Relaxed surfaces of LiSiBO4 (Pc)

Miller indices refer to the conventional cell with roughly a = 6.2 Å, b = 4.6 Å, c = 9.2 Å, beta = 90.2°. A slab's termination, or an adsorbate's site, needn't be the most stable one. Unless it was free, the lattice is the bulk crystal's, which may come from another functional.

A (010) slab (12 B, 12 Li, 48 O and 12 Si atoms), relaxed in r2SCAN with the first 42 atoms held:
84
Lattice="6.2065 0 0 -0.0356 9.1758 0 0 0 28.995" pbc="T T F"
O 5.821 4.981 11.546
O 1.774 2.597 11.661
O 3.447 5.303 11.843
Si 3.077 6.886 11.795
Li 6.178 6.928 11.849
B 4.656 0.006 12.045
O 4.416 3.144 12.14
O 4.398 7.732 12.223
B 4.638 4.594 12.318
O 3.464 0.715 12.521
Li 6.196 2.34 12.515
Si 3.095 2.298 12.568
O 1.756 7.185 12.702
O 5.839 0.393 12.817
O 4.87 4.906 13.737
O 2.72 2.715 14.1
B 1.525 6.877 14.119
O 1.323 5.435 14.294
Li 3.111 -0.001 14.368
O 0.342 3.008 14.415
Si -0.036 9.171 14.356
Si -0.018 4.583 14.639
Li 3.093 4.587 14.627
O 0.324 7.596 14.58
O 1.341 0.847 14.701
B 1.543 2.289 14.876
O 2.702 7.303 14.895
O 4.888 0.318 15.258
O 5.821 4.981 16.178
O 1.774 2.597 16.293
Si 3.077 6.886 16.427
O 3.447 5.303 16.474
Li 6.178 6.928 16.48
B 4.656 0.006 16.677
O 4.416 3.144 16.772
B 4.638 4.594 16.95
O 4.398 7.732 16.855
Li 6.196 2.34 17.146
O 3.464 0.715 17.152
Si 3.095 2.298 17.2
O 1.756 7.185 17.334
O 5.839 0.393 17.449
O 1.544 2.713 7.015
O 4.386 2.309 7.371
Li 6.05 3.3 7.542
B 4.496 0.991 7.788
Si 2.735 2.209 7.848
O 3.202 0.537 8.003
O 5.637 0.35 8.151
O 4.913 4.851 8.967
O 2.703 2.678 9.441
Si 6.146 0.053 9.663
Li 3.233 4.558 9.688
O 1.295 5.479 9.66
Li 3.024 0.07 9.842
O 0.34 3.028 9.819
B 1.399 6.818 9.823
O 0.297 7.626 9.795
Si 6.081 4.576 9.962
O 1.271 0.852 10.068
B 1.521 2.329 10.235
O 2.614 7.336 10.27
O 4.858 0.296 10.621
O 4.84 4.884 18.374
O 2.632 2.748 18.725
B 1.503 6.917 18.76
O 1.254 5.44 18.927
Si 6.064 9.163 19.033
B 1.417 2.23 19.172
O 0.315 3.038 19.201
Li 3.006 4.658 19.153
O 0.322 7.616 19.176
O 1.312 0.891 19.335
Si 6.128 4.641 19.332
Li 3.215 9.146 19.307
O 2.685 7.266 19.554
O 4.931 0.263 20.028
O 5.619 4.938 20.844
O 3.184 5.125 20.992
Si 2.718 6.797 21.147
B 4.478 5.579 21.207
Li 6.032 7.888 21.453
O 4.368 6.897 21.625
O 1.526 7.301 21.98
